Relaxed structures: CdTe/Zn0.125Cd0.25Mg0.625Te on CdTe(001)

Each layer is strained to the substrate's lattice, and an alloy is one quasirandom cell.

Bulk Zn0.125Cd0.25Mg0.625Te, strained in its (001) plane (4 Cd, 10 Mg, 16 Te and 2 Zn atoms), relaxed in r2SCAN+rVV10:
32
Lattice="9.232 0 0 0 9.232 0 0 0 12.5565" pbc="T T T"
Mg 0.003 4.626 0.803
Mg 4.599 4.619 0.819
Zn 0.025 9.199 0.792
Cd 4.605 9.196 0.818
Te 6.923 4.634 2.339
Te 7.041 9.194 2.288
Te 2.297 4.731 2.399
Te 2.206 9.132 2.353
Cd 2.299 2.303 3.886
Cd 6.95 2.279 3.901
Zn 2.282 6.944 3.907
Mg 6.937 6.925 3.909
Te 0.077 6.942 5.423
Te 4.53 6.952 5.385
Te 0.011 2.328 5.546
Te 4.621 2.319 5.509
Mg 0.013 4.669 7.048
Mg 4.615 4.668 7.036
Mg 0.012 9.227 7.045
Mg 4.614 9.224 7.033
Te 2.308 4.641 8.631
Te 6.935 4.625 8.635
Te 2.315 9.192 8.612
Te 6.925 9.222 8.613
Cd 2.276 2.285 10.222
Mg 6.929 2.292 10.22
Mg 2.289 6.927 10.236
Mg 6.931 6.936 10.22
Te 4.625 2.319 11.803
Te 4.615 6.879 11.753
Te 9.226 6.995 11.833
Te 9.21 2.215 11.887

A superlattice of the two layers (31 Cd, 13 Mg, 48 Te and 4 Zn atoms), relaxed in r2SCAN:
96
Lattice="9.232 0 0 0 9.232 0 0 0 38.4187" pbc="T T T"
Cd 0.019 4.654 0.818
Cd 4.593 4.656 0.762
Cd 0.018 9.197 0.819
Cd 4.592 9.199 0.797
Te 6.907 4.643 2.409
Te 6.915 9.213 2.421
Te 2.321 4.629 2.454
Te 2.312 9.226 2.467
Cd 6.918 2.315 4.038
Cd 2.311 2.315 4.082
Cd 2.311 6.924 4.103
Cd 6.918 6.925 4.086
Te 4.626 2.309 5.708
Te 9.218 2.31 5.7
Te 4.62 6.924 5.732
Te 9.225 6.924 5.724
Cd 4.618 0.007 7.358
Cd 9.227 0.007 7.354
Cd 4.618 4.61 7.358
Cd 9.228 4.61 7.354
Te 2.307 0.001 8.993
Te 6.922 0 8.999
Te 2.307 4.614 8.99
Te 6.923 4.614 8.996
Cd 2.312 2.309 10.633
Cd 6.92 2.309 10.635
Cd 2.312 6.921 10.634
Cd 6.92 6.921 10.636
Te 0 2.307 12.261
Te 4.616 2.316 12.278
Te -0.001 6.919 12.268
Te 4.617 6.912 12.285
Cd 4.621 0.002 13.906
Cd 9.229 0.001 13.897
Cd 4.621 4.61 13.944
Cd 9.23 4.609 13.903
Te 2.305 0.004 15.527
Te 6.93 0.012 15.542
Te 2.289 4.604 15.559
Te 6.947 4.598 15.575
Cd 2.28 2.287 17.194
Cd 6.96 2.287 17.229
Cd 2.279 6.937 17.165
Cd 6.959 6.938 17.173
Te 4.602 2.332 18.811
Te 4.615 6.884 18.753
Te 0.024 2.214 18.914
Te 0.007 7.006 18.857
Mg 0.017 4.631 20.36
Mg 4.596 4.631 20.377
Zn 0.026 9.201 20.379
Cd 4.601 9.202 20.366
Te 6.927 4.647 21.888
Te 2.211 9.136 21.926
Te 7.032 9.199 21.854
Te 2.301 4.734 21.961
Cd 2.292 2.31 23.461
Cd 6.944 2.294 23.464
Zn 2.281 6.944 23.474
Mg 6.935 6.929 23.476
Te 0.07 6.927 24.991
Te 4.533 6.941 24.956
Te 0.002 2.317 25.12
Te 4.618 2.312 25.083
Mg 0.01 4.655 26.62
Mg 4.608 4.658 26.606
Mg 0.01 9.206 26.611
Mg 4.608 9.21 26.598
Te 2.303 4.649 28.195
Te 6.932 4.624 28.196
Te 2.312 9.198 28.172
Te 6.922 9.221 28.171
Cd 2.284 2.293 29.788
Mg 6.946 2.29 29.773
Mg 2.289 6.938 29.791
Mg 6.945 6.938 29.771
Te 4.621 6.884 31.298
Te 9.212 2.225 31.449
Te 4.643 2.334 31.362
Te 9.231 6.997 31.385
Mg 0.011 4.636 32.916
Mg 4.602 4.636 32.935
Zn 0.021 9.201 32.908
Cd 4.609 9.201 32.926
Te 7.04 9.189 34.411
Te 2.3 4.733 34.51
Te 6.928 4.651 34.456
Te 2.205 9.133 34.463
Cd 2.29 2.303 35.998
Cd 6.95 2.286 36.013
Zn 2.278 6.947 36.023
Mg 6.938 6.93 36.046
Te 0.081 6.926 37.543
Te 4.521 6.948 37.49
Te 4.614 2.296 37.609
Te 0.008 2.31 37.662
